Relaxed crystal structures

TaPd5Be4 (P4/mmm), relaxed in r2SCAN:
{"group": "P4/mmm", "cell": {"a": 2.792, "c": 15.493}, "sites": [["Ta", "1a", 0, 0, 0], ["Pd", "1d", 0.5, 0.5, 0.5], ["Pd", "2h", 0.5, 0.5, 0.1342], ["Pd", "2h", 0.5, 0.5, 0.3177], ["Be", "2g", 0, 0, 0.2227], ["Be", "2g", 0, 0, 0.4083]]}

HoPd2Al3 (P6/mmm), relaxed in r2SCAN:
{"group": "P6/mmm", "cell": {"a": 5.335, "c": 4.205}, "sites": [["Ho", "1a", 0, 0, 0], ["Pd", "2c", "1/3", "2/3", 0], ["Al", "3g", 0.5, 0, 0.5]]}

Sr4Pd3Ge (Pmm2), relaxed in r2SCAN:
{"group": "Pmm2", "cell": {"a": 4.455, "b": 4.545, "c": 11.216}, "sites": [["Sr", "1a", 0, 0, 0], ["Sr", "1b", 0, 0.5, 0.2893], ["Sr", "1c", 0.5, 0, 0.5077], ["Sr", "1d", 0.5, 0.5, 0.7796], ["Pd", "1a", 0, 0, 0.7135], ["Pd", "1b", 0, 0.5, 0.5722], ["Pd", "1c", 0.5, 0, 0.1888], ["Ge", "1d", 0.5, 0.5, 0.0933]]}

Pd5CuAs (P4/mmm), relaxed in r2SCAN:
{"group": "P4/mmm", "cell": {"a": 3.952, "c": 6.81}, "sites": [["Pd", "1a", 0, 0, 0], ["Pd", "4i", 0, 0.5, 0.279], ["Cu", "1c", 0.5, 0.5, 0], ["As", "1b", 0, 0, 0.5]]}

Sr4Pd3Ge (Amm2), relaxed in r2SCAN:
{"group": "Amm2", "cell": {"a": 8.937, "b": 4.59, "c": 11.05}, "sites": [["Sr", "2a", 0, 0, 0.1456], ["Sr", "2b", 0.5, 0, 0.138], ["Sr", "4c", 0.2528, 0, 0.8591], ["Ge", "2a", 0, 0, 0.4476], ["Pd", "2b", 0.5, 0, 0.4316], ["Pd", "4c", 0.2433, 0, 0.559]]}
